Relaxed crystal structures

CsK2As (Fm-3m), relaxed in r2SCAN+rVV10:
{"group": "Fm-3m", "cell": {"a": 8.184}, "sites": [["K", "8c", 0.25, 0.25, 0.25], ["Cs", "4b", 0.5, 0.5, 0.5], ["As", "4a", 0, 0, 0]]}

RbK2P (Fm-3m), relaxed in r2SCAN+rVV10:
{"group": "Fm-3m", "cell": {"a": 7.913}, "sites": [["K", "8c", 0.25, 0.25, 0.25], ["Rb", "4b", 0.5, 0.5, 0.5], ["P", "4a", 0, 0, 0]]}

K2NaP (F-43m), relaxed in r2SCAN+rVV10:
{"group": "F-43m", "cell": {"a": 7.494}, "sites": [["P", "4a", 0, 0, 0], ["K", "4b", 0.5, 0.5, 0.5], ["K", "4c", 0.25, 0.25, 0.25], ["Na", "4d", 0.75, 0.75, 0.75]]}

K2HF (P4/mmm), relaxed in r2SCAN+rVV10:
{"group": "P4/mmm", "cell": {"a": 3.823, "c": 5.395}, "sites": [["H", "1a", 0, 0, 0], ["F", "1d", 0.5, 0.5, 0.5], ["K", "1c", 0.5, 0.5, 0], ["K", "1b", 0, 0, 0.5]]}

K2HCl (P4/mmm), relaxed in r2SCAN+rVV10:
{"group": "P4/mmm", "cell": {"a": 4.287, "c": 6.066}, "sites": [["H", "1a", 0, 0, 0], ["Cl", "1d", 0.5, 0.5, 0.5], ["K", "1c", 0.5, 0.5, 0], ["K", "1b", 0, 0, 0.5]]}
